Relaxed structures: P-3m1 Sm2O2S(0001) on P63/mmc WSe2(0001)

3 cells of Sm2O2S(0001) on 4 of WSe2(0001), with [01-10] along [11-20]; the film is strained by −2.1% and −2.1% in the plane and +1.6% along its normal. The learned potential PET-MAD placed the film on the substrate, for up to three pairs of terminations. DFT then relaxed up to 6 Å on each side of the interface, with the rest of the substrate held and the rest of the film rigid, and the same atoms of each slab alone.

The interface (18 O, 9 S, 32 Se, 18 Sm and 16 W atoms), relaxed in r2SCAN+rVV10:
93
Lattice="6.5986 0 0 -3.2993 5.7146 0 0 0 57.6" pbc="T T F"
Se 1.656 0.946 6.574
Se 4.955 0.946 6.574
Se 0.006 3.803 6.574
Se 3.306 3.803 6.574
W 0.004 1.898 8.237
W 3.303 1.898 8.237
W -1.646 4.755 8.237
W 1.653 4.755 8.237
Se 1.653 0.945 9.898
Se 4.953 0.945 9.898
Se 0.004 3.803 9.898
Se 3.303 3.803 9.898
Se 0 1.905 13.214
Se 3.299 1.905 13.214
Se -1.65 4.762 13.214
Se 1.65 4.762 13.214
W 1.65 0.952 14.88
W 4.949 0.952 14.88
W 0 3.81 14.88
W 3.299 3.81 14.88
Se 0 1.905 16.546
Se 3.299 1.905 16.546
Se -1.65 4.762 16.546
Se 1.65 4.762 16.546
Se 1.65 0.952 19.755
Se 4.949 0.952 19.755
Se 0 3.81 19.755
Se 3.299 3.81 19.755
W 0 1.905 21.422
W 3.299 1.905 21.422
W -1.65 4.762 21.422
W 1.65 4.762 21.422
Se 1.65 0.952 23.088
Se 4.949 0.952 23.088
Se 0 3.81 23.088
Se 3.299 3.81 23.088
Se 0.002 1.883 26.329
Se 3.299 1.883 26.325
Se -1.649 4.737 26.328
Se 1.648 4.741 26.329
W 1.649 0.927 27.992
W 4.951 0.931 27.992
W 0 3.787 27.998
W 3.298 3.79 27.992
Se 3.298 1.883 29.642
Se 0.004 1.883 29.665
Se -1.648 4.734 29.665
Se 1.645 4.742 29.665
O 3.333 1.838 32.709
O 0.033 3.744 32.678
O 3.333 5.649 32.672
Sm 1.126 1.839 33.303
Sm -2.162 3.75 33.302
Sm 1.137 5.642 33.301
S 5.534 1.839 35.214
S 2.232 3.746 35.214
S -1.068 5.647 35.214
Sm 3.332 1.839 37.133
Sm 0.033 3.744 37.133
Sm 3.332 5.649 37.133
O 1.133 1.839 37.746
O 4.432 3.744 37.746
O 1.133 5.649 37.746
O 3.332 1.839 39.517
O 0.032 3.744 39.517
O 3.332 5.649 39.517
Sm 1.133 1.839 40.137
Sm 4.432 3.744 40.137
Sm 1.133 5.649 40.137
S 5.532 1.839 42.046
S 2.233 3.744 42.046
S -1.066 5.649 42.046
Sm 3.332 1.838 43.956
Sm 0.033 3.743 43.956
Sm 3.332 5.648 43.956
O 1.133 1.839 44.576
O 4.432 3.744 44.576
O 1.133 5.649 44.576
O 3.332 1.839 46.346
O 0.032 3.744 46.346
O 3.332 5.649 46.346
Sm 1.13 1.838 46.895
Sm 4.429 3.743 46.895
Sm 1.13 5.648 46.895
S 5.529 1.838 48.765
S 2.23 3.743 48.765
S -1.069 5.648 48.765
Sm 3.331 1.836 50.636
Sm 0.031 3.741 50.636
Sm 3.331 5.646 50.636
O 1.132 1.837 51.222
O 4.431 3.742 51.222
O 1.132 5.647 51.222

The strained slab of P-3m1 Sm2O2S(0001) alone (18 O, 9 S and 18 Sm atoms), relaxed in r2SCAN+rVV10:
45
Lattice="6.5986 0 0 -3.2993 5.7146 0 0 0 32" pbc="T T F"
O 3.326 1.842 6.627
O 0.027 3.747 6.627
O 3.326 5.651 6.627
Sm 1.127 1.842 7.255
Sm 4.426 3.747 7.255
Sm 1.127 5.651 7.255
S 5.526 1.842 9.171
S 2.227 3.746 9.171
S -1.073 5.651 9.171
Sm 3.326 1.842 11.085
Sm 0.027 3.747 11.085
Sm 3.326 5.651 11.085
O 1.127 1.842 11.7
O 4.426 3.746 11.7
O 1.127 5.651 11.7
O 3.325 1.842 13.47
O 0.026 3.747 13.47
O 3.325 5.652 13.47
Sm 1.127 1.842 14.091
Sm 4.426 3.747 14.091
Sm 1.127 5.652 14.091
S 5.526 1.842 16
S 2.227 3.747 16
S -1.073 5.651 16
Sm 3.326 1.841 17.91
Sm 0.027 3.746 17.91
Sm 3.326 5.651 17.91
O 1.127 1.842 18.529
O 4.426 3.746 18.529
O 1.127 5.651 18.529
O 3.325 1.842 20.3
O 0.026 3.747 20.3
O 3.325 5.652 20.3
Sm 1.124 1.841 20.849
Sm 4.423 3.745 20.849
Sm 1.124 5.65 20.849
S 5.523 1.841 22.719
S 2.224 3.745 22.719
S -1.075 5.65 22.719
Sm 3.324 1.839 24.589
Sm 0.025 3.744 24.589
Sm 3.324 5.648 24.589
O 1.126 1.84 25.175
O 4.425 3.745 25.175
O 1.126 5.649 25.175
